Relaxed structures from a DFT study of these cases:
- a Ga dangling bond (backed by three As) with added Cl near the interface of Al2O3 on In0.5Ga0.5As(110)
- a Ga dangling bond (backed by three As) near the interface of Al2O3 on In0.5Ga0.5As(110)

They can include metastable forms and reference structures, such as a clean host or a free molecule. Learned potentials proposed many of the starting structures, and made any amorphous part.

A periodic cell (Al60As54ClGa30H3In24O90), relaxed in r2SCAN:
262
Lattice="11.849 0 0 0 12.4576 0 0.4713 -0.3127 30.4117" pbc="T T T"
As 1.636 4.131 0.149
As 1.649 8.286 0.16
As 7.429 8.271 0.152
As 1.678 0.022 0.3
As 7.878 4.14 0.412
Ga 9.136 1.899 0.616
Ga 2.952 6.199 0.606
Ga 8.968 6.448 0.607
Ga 8.997 10.035 0.713
Ga 2.79 10.346 0.804
As 7.791 12.284 0.811
Ga 2.824 2.139 0.869
H 8.598 12.31 2.092
In 0.265 4.136 2.395
In 0.299 8.236 2.441
In 6.129 8.247 2.432
In 6.188 4.159 2.469
As 4.514 6.182 2.53
As 10.476 6.207 2.541
In 0.224 12.378 2.493
As 10.529 2.038 2.619
As 4.509 2.134 2.629
As 4.455 10.276 2.592
As 10.495 10.265 2.634
In 5.899 12.415 2.689
As 1.778 -0.047 4.622
Ga 9.047 2.032 4.64
As 1.744 4.129 4.593
As 7.707 4.122 4.609
Ga 3.172 6.166 4.629
Ga 9.081 6.201 4.619
As 1.789 8.229 4.603
As 7.675 8.254 4.571
As 7.65 -0.044 4.667
Ga 3.115 2.065 4.701
Ga 3.118 10.319 4.681
Ga 9.041 10.325 4.652
In 0.165 -0.039 6.692
As 10.406 2.028 6.712
In 0.153 4.11 6.682
In 6.108 4.105 6.707
As 4.502 6.172 6.704
As 10.405 6.183 6.709
In 6.1 8.247 6.68
In 0.157 8.252 6.665
As 4.506 10.329 6.712
As 10.413 10.339 6.701
In 6.088 -0.037 6.775
As 4.488 2.04 6.759
As 1.749 -0.044 8.78
As 7.688 -0.041 8.837
Ga 3.103 2.042 8.828
Ga 9.054 2.032 8.805
As 1.732 4.109 8.78
As 7.686 4.101 8.803
Ga 3.105 6.181 8.757
Ga 9.05 6.18 8.8
As 1.74 8.26 8.753
As 7.692 8.255 8.767
Ga 3.113 10.333 8.757
Ga 9.05 10.339 8.773
As 4.483 6.169 10.805
In 6.081 8.239 10.842
As 4.505 10.329 10.784
As 10.392 10.337 10.837
In 6.064 -0.027 10.909
In 12.002 -0.042 10.869
As 4.46 2.033 10.909
As 10.395 2.033 10.891
In 6.08 4.096 10.889
In 12.007 4.096 10.89
As 10.407 6.175 10.883
In 12.003 8.262 10.854
Ga 8.942 10.358 12.848
As 1.777 -0.083 12.932
Ga 3.132 6.175 12.868
As 7.639 8.236 12.946
As 1.779 8.26 12.906
Ga 3.177 10.327 12.85
As 7.615 -0.007 13.01
Ga 3.131 2.01 13.024
Ga 9.006 2.036 12.97
As 1.781 4.096 12.956
As 7.633 4.117 13.008
Ga 9.024 6.179 12.957
In 11.871 -0.109 14.879
As 10.28 10.292 14.865
As 4.597 10.401 14.853
As 10.463 2.047 14.985
In 12.051 4.101 15.043
As 4.398 6.168 14.978
As 10.449 6.182 15.002
In 6.017 8.221 15.031
In 11.972 8.335 14.953
In 6.022 4.088 15.12
As 4.463 2.006 15.165
In 6.246 0.004 15.299
Ga 2.639 6.467 16.699
Ga 3.072 10.353 16.739
As 1.63 -0.073 16.934
Ga 8.902 10.265 16.916
Ga 2.811 2.051 17.043
As 7.919 3.831 16.987
Ga 9 6.028 16.993
As 1.433 8.522 17.149
As 7.554 8.066 17.174
Ga 9.608 1.751 17.32
As 1.506 4.281 17.32
As 7.801 -0.023 17.437
H 4.06 10.507 17.968
H 7.13 4.011 18.268
O 10.292 9.986 18.293
O 10.85 2.811 18.434
O 3.586 6.623 18.357
O 9.94 5.538 18.847
O 3.389 1.446 18.941
O 10.458 0.492 19.019
Al 11.319 4.441 19.081
O 4.95 4.052 19.175
Al 10.938 11.339 19.217
Al 2.091 0.135 19.307
Al 3.76 5.268 19.438
Al 3.826 7.825 19.617
Al 6.99 8.421 19.639
O 5.127 9.003 19.59
Al 9.69 9.099 19.725
O 7.99 9.858 19.687
O 0.747 11.177 19.739
O 8.709 7.655 19.883
Al 11.174 1.814 19.962
Al 3.999 2.674 20.045
O 6.22 11.569 20.097
O 2.727 4.069 20.25
Al 8.944 6.017 20.232
O 3.16 11.26 20.241
O 1.109 1.345 20.311
Al 4.817 10.599 20.323
O 5.909 2.277 20.436
Al 6.208 3.991 20.431
O 0.651 5.688 20.386
O 2.25 8.347 20.358
Al 1.842 10.093 20.534
O 7.304 5.363 20.559
O 4.464 6.483 20.586
O 11.25 8.547 20.649
O 10.892 3.586 20.715
Al 6.274 0.663 20.826
O 10.018 10.737 20.767
Al 8.036 11.168 20.782
Al 0.73 7.381 20.888
O 8.017 0.489 21.12
O 6.637 7.915 21.429
Al 1.587 4.607 21.49
O 10.701 1.12 21.679
Al 5.891 6.284 21.667
Al 1.837 1.804 21.843
O 3.524 2.196 21.76
O 9.767 5.935 21.84
O 5.383 4.47 21.945
Al 11.152 9.954 21.969
O 5.181 0.422 22.136
O 4.931 10.179 22.093
Al 9.047 1.319 22.224
Al 10.131 4.201 22.188
O 1.164 9.978 22.16
O 7.705 10.432 22.408
O 1.037 3.208 22.51
O 8.747 3.053 22.552
Al 6.376 9.232 22.575
O 2.553 5.416 22.723
O 0.503 7.055 22.687
Al 10.562 7.143 22.994
Al 11.51 0.402 23.087
O 1.448 0.596 23.101
Al 4.78 1.968 23.104
O 10.395 8.879 23.164
O 5.164 6.522 23.261
O 11.025 11.235 23.307
Al 4.695 11.585 23.262
Al 4.214 4.998 23.354
O 8.871 0.378 23.71
O 11.017 4.443 23.668
Al 1.961 9.669 23.72
O 2.834 8.152 23.799
Al 1.885 6.604 23.922
O 6.424 1.97 23.955
Al 7.665 3.232 24.045
Al 7.91 11.332 23.961
O 4.277 3.422 24.157
O 6.019 8.73 24.221
O 3.28 10.783 24.158
O 6.214 11.655 24.193
O 4.05 0.743 24.262
O 11.059 1.548 24.335
Al 12.104 3.039 24.259
Al 4.434 7.604 24.44
O 7.305 4.829 24.461
O 10.018 6.757 24.625
Al 10.699 10.017 24.596
Al 2.329 0.922 24.664
O 0.679 9.669 24.908
O 3.453 6.047 24.959
O 8.833 10.216 24.959
O 1.774 2.487 25.121
Al 11.084 5.359 25.248
Al 5.987 0.592 25.334
Al 9.444 1.184 25.252
O 0.781 6.373 25.342
O 8.774 2.823 25.369
O 11.769 3.823 25.847
Al 4.454 3.327 25.921
Al 6.493 8.484 25.922
Al 3.326 11.111 25.932
O 2.069 -0.111 26.045
O 7.731 0.355 25.982
Al 6.971 5.23 26.094
O 7.446 6.98 26.127
Al 9.21 7.059 26.183
O 4.807 7.992 26.214
O 5.302 4.856 26.339
O 4.943 11.541 26.338
O 10.755 10.326 26.369
O 5.244 1.839 26.463
Al 1.378 3.452 26.791
O 3.053 4.032 26.828
Al 3.798 5.701 26.751
O 10.1 5.667 26.776
O 2.531 9.778 26.794
Al 0.648 9.939 26.755
Al 8.962 10.095 26.79
O 10.056 1.342 26.901
O 7.097 9.804 26.921
Al 1.116 6.759 27.084
Al 8.96 3.021 27.153
O 9.414 8.381 27.312
O 7.665 4.286 27.444
O 2.803 7.034 27.409
O 12.132 8.26 27.547
Al 3.676 8.601 27.529
Al 5.751 10.744 27.71
Al 1.783 0.321 27.84
Al 7.947 0.317 27.755
O 0.95 1.952 27.768
O 0.751 5.188 27.818
O 0.523 11.442 27.952
O 9.075 11.426 28.02
Al 5.013 1.179 28.172
Al 11.102 1.859 28.208
O 3.43 0.547 28.259
O 8.004 1.979 28.272
O 10.349 3.475 28.312
Al 10.909 5.149 28.285
O 6.316 -0.154 28.367
O 4.705 9.606 28.475
Al 10.673 8.228 28.612
Al 10.75 11.467 28.772
Al 6.947 3.321 28.883
O 5.429 2.558 29.121
Cl 4.952 5.885 29.083
O 10.568 6.557 29.323
O 10.734 0.707 29.489
O 10.634 9.794 29.487

A periodic cell (Al60As54ClGa30H3In24O90, charge +1, net moment 1 μB), relaxed in r2SCAN:
262
Lattice="11.849 0 0 0 12.4576 0 0.4713 -0.3127 30.4117" pbc="T T T"
As 7.418 8.28 0.146
As 1.613 4.106 0.157
As 1.625 8.266 0.171
As 1.649 12.445 0.32
As 7.881 4.158 0.422
Ga 9.131 1.918 0.62
Ga 2.931 6.178 0.608
Ga 8.966 6.471 0.61
Ga 8.981 10.055 0.708
Ga 2.763 10.32 0.838
As 7.78 12.298 0.81
Ga 2.778 2.104 0.891
H 8.578 12.32 2.096
In 0.236 4.112 2.401
In 0.275 8.215 2.447
In 6.109 8.215 2.422
In 6.166 4.127 2.459
As 4.492 6.149 2.535
In 0.19 12.347 2.508
As 10.505 2.013 2.643
As 4.484 2.101 2.634
As 10.456 6.188 2.554
As 4.433 10.239 2.621
As 10.463 10.237 2.646
In 5.873 12.382 2.68
As 1.714 4.078 4.6
As 7.673 4.067 4.613
Ga 3.143 6.114 4.63
Ga 9.044 6.149 4.62
As 1.764 8.18 4.61
As 7.637 8.2 4.577
As 1.748 12.359 4.636
Ga 3.083 2.014 4.702
Ga 9.012 1.979 4.656
Ga 3.089 10.27 4.707
Ga 9.002 10.271 4.654
As 7.615 12.359 4.672
As 10.368 1.95 6.739
In 0.111 4.035 6.679
In 6.072 4.029 6.704
As 4.465 6.094 6.714
As 10.366 6.109 6.713
In 0.118 8.178 6.653
In 6.058 8.173 6.681
As 10.372 10.262 6.707
In 0.124 12.34 6.697
As 4.448 1.967 6.767
As 4.466 10.256 6.753
In 6.046 12.347 6.771
As 1.698 8.162 8.746
Ga 3.047 1.946 8.819
Ga 9.01 1.932 8.829
As 1.677 4.012 8.79
As 7.647 4.001 8.808
Ga 3.058 6.08 8.756
Ga 9.004 6.085 8.793
As 7.645 8.16 8.774
Ga 3.065 10.236 8.794
Ga 9.005 10.242 8.769
As 1.7 12.316 8.796
As 7.644 12.318 8.843
As 4.444 6.046 10.803
In 6.032 8.124 10.843
In 11.948 8.139 10.822
As 4.449 10.207 10.848
As 10.343 10.223 10.84
As 4.402 1.914 10.901
As 10.34 1.904 10.945
In 6.026 3.964 10.874
In 11.946 3.978 10.894
As 10.347 6.057 10.883
In 6.003 12.312 10.892
In 11.959 12.295 10.883
Ga 8.885 10.232 12.835
Ga 3.107 6.03 12.862
Ga 8.936 6.019 12.928
As 1.735 8.102 12.868
As 7.592 8.108 12.95
Ga 3.114 10.174 12.918
As 1.749 12.246 12.948
Ga 3.077 1.898 13.003
Ga 8.935 1.887 13.018
As 1.72 3.969 12.964
As 7.562 3.96 13.011
As 7.526 12.299 13.027
In 11.831 8.085 14.8
As 10.282 10.161 14.809
In 11.904 12.196 14.929
As 10.444 1.867 15.049
As 4.379 6.035 14.979
As 10.323 5.968 14.966
As 4.431 10.142 15.031
In 12.018 3.969 15.075
In 6.023 8.067 15.059
As 4.407 1.911 15.155
In 6.013 3.955 15.151
In 6.008 12.266 15.226
Ga 2.594 6.332 16.664
Ga 2.723 9.93 16.796
Ga 8.972 10.051 16.873
As 1.674 12.229 16.999
As 7.91 -0.177 17.094
Ga 2.813 1.976 17.056
As 7.925 3.704 17.059
Ga 9.006 5.922 17.054
As 1.064 8.161 17.086
As 7.565 7.957 17.214
As 1.51 4.178 17.323
Ga 9.717 1.787 17.43
H 3.482 9.516 18.21
O 3.572 6.688 18.269
O 10.347 10.039 18.277
H 7.157 3.825 18.357
O 10.914 2.888 18.482
O 3.415 1.505 18.944
O 9.95 5.572 18.861
O 10.457 0.576 18.98
O 4.972 4.153 19.146
Al 11.37 4.527 19.147
Al 10.989 11.414 19.184
Al 2.135 0.186 19.345
Al 3.814 5.409 19.433
Al 3.855 8.03 19.401
O 5.26 9.138 19.58
Al 7.047 8.514 19.664
Al 9.75 9.181 19.734
O 8.048 9.961 19.656
O 0.777 11.251 19.79
O 8.768 7.747 19.892
Al 11.212 1.889 19.999
Al 4.018 2.781 20.022
O 6.275 11.707 20.028
O 2.768 4.189 20.229
Al 8.966 6.103 20.244
O 3.231 11.308 20.196
O 1.143 1.411 20.315
O 2.266 8.412 20.293
O 5.939 2.375 20.428
Al 6.228 4.095 20.407
O 0.65 5.74 20.363
Al 4.909 10.697 20.358
O 7.326 5.461 20.53
O 4.523 6.685 20.468
Al 1.901 10.147 20.532
O 11.298 8.633 20.641
O 10.916 3.647 20.749
O 10.068 10.826 20.749
Al 6.316 0.766 20.839
Al 8.105 11.25 20.788
Al 0.77 7.451 20.855
O 8.065 0.579 21.102
O 6.707 8.01 21.442
Al 1.624 4.688 21.484
Al 5.878 6.415 21.616
O 10.73 1.17 21.666
O 3.558 2.279 21.736
Al 1.876 1.881 21.849
O 9.794 6.011 21.843
O 5.365 4.605 21.883
Al 11.212 10.032 21.961
O 5.207 0.489 22.122
O 4.994 10.27 22.102
Al 9.082 1.398 22.232
Al 10.148 4.282 22.208
O 1.225 10.043 22.159
O 7.747 10.526 22.403
O 1.078 3.287 22.503
O 8.774 3.127 22.559
Al 6.43 9.311 22.594
O 2.588 5.504 22.705
O 0.54 7.118 22.66
Al 10.603 7.217 22.992
Al 11.547 0.471 23.085
O 1.484 0.666 23.094
Al 4.805 2.041 23.096
O 10.437 8.954 23.146
O 5.175 6.629 23.222
Al 4.249 5.09 23.34
O 11.069 11.304 23.3
Al 4.725 11.665 23.274
O 8.91 0.451 23.709
O 11.055 4.521 23.67
Al 1.998 9.74 23.729
O 2.864 8.225 23.807
O 6.453 2.035 23.939
Al 1.919 6.678 23.915
Al 7.945 11.413 23.975
Al 7.69 3.3 24.052
O 4.319 3.504 24.134
O 4.073 0.815 24.244
O 6.059 8.807 24.231
O 3.317 10.852 24.161
O 6.247 11.732 24.191
O 11.09 1.627 24.319
Al 12.14 3.116 24.259
Al 4.467 7.68 24.438
O 7.315 4.894 24.458
O 10.058 6.834 24.624
Al 10.73 10.082 24.589
Al 2.357 0.988 24.665
O 3.496 6.112 24.945
O 0.708 9.737 24.906
O 8.864 10.28 24.953
O 1.807 2.555 25.115
Al 6.019 0.659 25.339
Al 9.482 1.258 25.252
Al 11.121 5.433 25.25
O 0.819 6.442 25.337
O 8.803 2.892 25.369
O 11.801 3.892 25.847
Al 4.478 3.398 25.906
Al 6.528 8.548 25.931
Al 3.355 11.176 25.938
O 2.1 -0.044 26.044
O 7.765 0.417 25.974
Al 6.999 5.296 26.097
O 7.479 7.043 26.127
Al 9.243 7.126 26.183
O 4.84 8.053 26.212
O 5.331 4.92 26.341
O 4.973 11.612 26.336
O 10.782 10.385 26.362
O 5.255 1.902 26.45
Al 3.827 5.766 26.748
Al 1.403 3.521 26.8
O 3.078 4.1 26.815
O 10.135 5.735 26.775
O 2.556 9.843 26.793
Al 0.672 9.999 26.755
Al 8.994 10.157 26.789
O 10.093 1.412 26.898
O 7.129 9.872 26.921
Al 1.146 6.824 27.085
Al 8.992 3.089 27.155
O 9.441 8.444 27.317
O 7.697 4.352 27.446
O 2.833 7.101 27.4
O 12.157 8.322 27.549
Al 3.706 8.665 27.521
Al 5.779 10.809 27.71
Al 1.804 0.381 27.834
Al 7.974 0.377 27.752
O 0.973 2.012 27.767
O 0.782 5.251 27.82
O 0.541 11.505 27.95
O 9.105 11.49 28.017
Al 5.026 1.241 28.168
Al 11.126 1.92 28.219
O 3.445 0.6 28.28
O 8.032 2.04 28.261
O 10.377 3.54 28.317
Al 10.938 5.212 28.288
O 6.34 -0.086 28.36
O 4.734 9.667 28.467
Al 10.699 8.282 28.619
Al 10.773 11.522 28.785
Al 6.969 3.377 28.874
O 5.45 2.624 29.101
Cl 4.94 5.914 29.098
O 10.584 6.61 29.33
O 10.747 0.765 29.497
O 10.645 9.846 29.497

A periodic cell (Al60As54ClGa30H3In24O90, charge +2), relaxed in r2SCAN:
262
Lattice="11.849 0 0 0 12.4576 0 0.4713 -0.3127 30.4117" pbc="T T T"
As 1.614 4.132 0.145
As 7.408 8.276 0.146
As 1.631 8.282 0.162
As 1.66 0.017 0.301
As 7.868 4.146 0.409
Ga 9.124 1.904 0.605
Ga 2.941 6.194 0.596
Ga 8.952 6.456 0.596
Ga 8.977 10.04 0.704
Ga 2.772 10.342 0.799
As 7.777 12.29 0.807
Ga 2.799 2.138 0.86
H 8.584 12.313 2.088
In 0.24 4.138 2.383
In 6.172 4.159 2.45
In 0.281 8.237 2.431
In 6.111 8.244 2.419
As 4.494 6.182 2.534
As 10.455 6.214 2.542
In 0.203 12.373 2.483
As 10.511 2.038 2.622
As 4.489 2.138 2.623
As 4.438 10.276 2.594
As 10.472 10.265 2.636
In 5.88 12.417 2.667
Ga 9.027 2.026 4.632
As 1.723 4.128 4.584
As 7.686 4.119 4.602
Ga 3.152 6.159 4.622
Ga 9.061 6.194 4.609
As 1.769 8.229 4.599
As 7.655 8.252 4.567
Ga 9.022 10.319 4.646
As 1.758 12.409 4.615
As 7.629 -0.048 4.654
Ga 3.095 2.06 4.685
Ga 3.1 10.314 4.673
In 0.149 -0.051 6.679
As 4.468 2.037 6.75
As 10.387 2.023 6.715
In 0.136 4.102 6.665
In 6.092 4.096 6.69
As 4.483 6.168 6.706
As 10.384 6.18 6.708
In 0.141 8.242 6.651
In 6.086 8.236 6.668
As 4.488 10.324 6.71
As 10.393 10.334 6.703
In 6.068 -0.043 6.752
As 1.725 8.24 8.744
Ga 3.099 10.305 8.747
As 1.734 -0.061 8.77
As 7.674 -0.058 8.814
Ga 3.088 2.02 8.813
Ga 9.038 2.011 8.806
As 1.715 4.091 8.769
As 7.663 4.087 8.798
Ga 3.094 6.154 8.756
Ga 9.037 6.156 8.793
As 7.672 8.238 8.764
Ga 9.035 10.314 8.77
As 4.462 6.152 10.819
In 6.072 8.211 10.839
In 11.995 8.224 10.839
As 4.491 10.308 10.777
As 10.387 10.312 10.832
In 11.998 -0.074 10.859
In 6.047 -0.048 10.875
As 4.444 2.021 10.9
As 10.392 2.008 10.895
In 6.075 4.071 10.889
In 11.999 4.074 10.878
As 10.391 6.152 10.881
Ga 3.163 10.272 12.839
Ga 8.939 10.296 12.841
As 1.777 -0.115 12.917
Ga 3.131 6.119 12.892
As 1.763 8.219 12.894
As 7.63 8.194 12.942
As 7.623 -0.05 12.961
Ga 3.127 1.978 13.015
Ga 9.005 1.998 12.979
As 1.758 4.054 12.955
As 7.632 4.083 13.012
Ga 9.027 6.138 12.961
As 4.566 10.325 14.844
As 10.28 10.268 14.855
In 11.909 12.29 14.892
As 10.48 1.981 15.002
As 4.413 6.129 14.992
As 10.434 6.147 15.015
In 6.035 8.173 15.038
In 11.975 8.279 14.955
In 6.054 4.043 15.139
In 12.048 4.074 15.066
In 6.151 -0.049 15.189
As 4.452 2 15.156
Ga 2.659 6.438 16.715
Ga 3.052 10.321 16.746
As 1.651 -0.079 16.938
Ga 8.924 10.094 16.92
As 7.954 3.748 17.023
Ga 9.033 5.958 17.045
As 7.918 -0.118 17.142
Ga 2.818 2.056 17.061
As 1.425 8.491 17.138
As 7.55 7.98 17.197
As 1.52 4.279 17.317
Ga 9.727 1.751 17.404
H 4.059 10.451 17.953
H 7.169 3.916 18.306
O 10.305 9.994 18.292
O 3.593 6.641 18.369
O 10.936 2.847 18.464
O 3.395 1.471 18.933
O 9.952 5.548 18.862
O 10.45 0.537 18.98
Al 11.361 4.488 19.146
O 4.97 4.077 19.179
Al 10.941 11.368 19.208
Al 2.106 0.15 19.319
Al 3.791 5.297 19.465
Al 3.845 7.854 19.624
O 5.153 9.032 19.587
Al 7.003 8.443 19.666
Al 9.71 9.117 19.742
O 8.004 9.888 19.673
O 0.75 11.204 19.732
O 8.724 7.679 19.887
Al 11.199 1.844 19.998
Al 4.012 2.697 20.046
O 6.237 11.624 20.038
O 2.739 4.097 20.245
O 3.172 11.274 20.219
O 1.123 1.358 20.317
Al 8.951 6.04 20.251
O 2.256 8.367 20.343
Al 4.843 10.636 20.317
O 5.924 2.293 20.427
Al 6.222 4.008 20.448
O 0.645 5.691 20.378
Al 1.847 10.113 20.532
O 7.316 5.383 20.56
O 4.488 6.519 20.594
O 11.268 8.573 20.64
O 10.884 3.601 20.74
Al 6.287 0.685 20.845
O 10.033 10.765 20.757
Al 8.056 11.182 20.797
Al 0.738 7.396 20.889
O 8.036 0.507 21.106
O 6.655 7.937 21.441
Al 1.604 4.621 21.501
O 10.706 1.117 21.668
Al 5.907 6.304 21.686
O 3.536 2.214 21.755
O 9.774 5.955 21.85
Al 1.851 1.818 21.856
O 5.39 4.492 21.948
Al 11.166 9.974 21.976
O 5.181 0.431 22.132
O 4.952 10.209 22.077
Al 9.054 1.334 22.231
Al 10.123 4.22 22.214
O 1.175 9.998 22.157
O 7.713 10.456 22.41
O 1.045 3.223 22.508
O 8.746 3.066 22.558
Al 6.383 9.255 22.588
O 2.567 5.438 22.721
O 0.51 7.063 22.679
Al 10.572 7.156 23.01
Al 11.517 0.415 23.092
O 1.454 0.607 23.103
Al 4.783 1.982 23.113
O 10.401 8.893 23.155
O 5.175 6.541 23.272
O 11.028 11.249 23.307
Al 4.695 11.601 23.267
Al 4.224 5.018 23.372
O 8.877 0.39 23.71
O 11.027 4.465 23.677
Al 1.965 9.682 23.725
O 2.838 8.166 23.796
Al 1.892 6.618 23.928
O 6.426 1.975 23.952
Al 7.913 11.35 23.98
Al 7.661 3.242 24.055
O 4.282 3.436 24.163
O 6.018 8.754 24.227
O 3.287 10.791 24.157
O 6.214 11.666 24.192
O 4.049 0.754 24.257
O 11.056 1.569 24.325
Al 12.107 3.057 24.268
Al 4.438 7.624 24.446
O 7.297 4.84 24.461
O 10.026 6.776 24.636
Al 10.699 10.027 24.599
Al 2.331 0.935 24.671
O 0.678 9.68 24.906
O 3.457 6.06 24.959
O 8.835 10.22 24.96
O 1.775 2.5 25.123
Al 5.984 0.595 25.344
Al 9.447 1.198 25.256
Al 11.09 5.376 25.262
O 0.788 6.387 25.347
O 8.773 2.835 25.373
Al 4.456 3.339 25.93
O 11.769 3.835 25.857
Al 6.497 8.499 25.928
Al 3.33 11.12 25.934
O 2.073 -0.101 26.047
O 7.735 0.357 25.978
Al 6.971 5.245 26.096
O 7.448 6.994 26.128
Al 9.211 7.073 26.194
O 4.81 8.006 26.218
O 5.302 4.87 26.35
O 4.946 11.555 26.341
O 10.756 10.337 26.371
O 5.242 1.847 26.466
Al 1.378 3.466 26.801
O 3.053 4.045 26.832
Al 3.796 5.712 26.752
O 10.102 5.681 26.786
O 2.531 9.788 26.792
Al 0.649 9.95 26.756
Al 8.963 10.106 26.796
O 10.06 1.355 26.903
O 7.098 9.818 26.926
Al 1.12 6.773 27.092
Al 8.96 3.036 27.158
O 9.414 8.394 27.324
O 7.664 4.299 27.447
O 2.809 7.046 27.417
Al 3.678 8.614 27.529
O 12.135 8.273 27.554
Al 5.751 10.755 27.717
Al 1.782 0.332 27.836
Al 7.947 0.327 27.755
O 0.95 1.962 27.772
O 0.752 5.203 27.825
O 9.077 11.438 28.024
O 0.522 11.455 27.956
Al 5.009 1.186 28.177
Al 11.102 1.872 28.213
O 3.425 0.552 28.275
O 8.002 1.989 28.27
O 10.348 3.487 28.322
Al 10.91 5.161 28.293
O 6.316 -0.142 28.37
O 4.7 9.62 28.482
Al 10.677 8.24 28.618
Al 10.749 11.479 28.775
Al 6.938 3.329 28.877
O 5.423 2.566 29.126
Cl 4.947 5.885 29.115
O 10.563 6.568 29.335
O 10.728 0.722 29.497
O 10.629 9.806 29.499
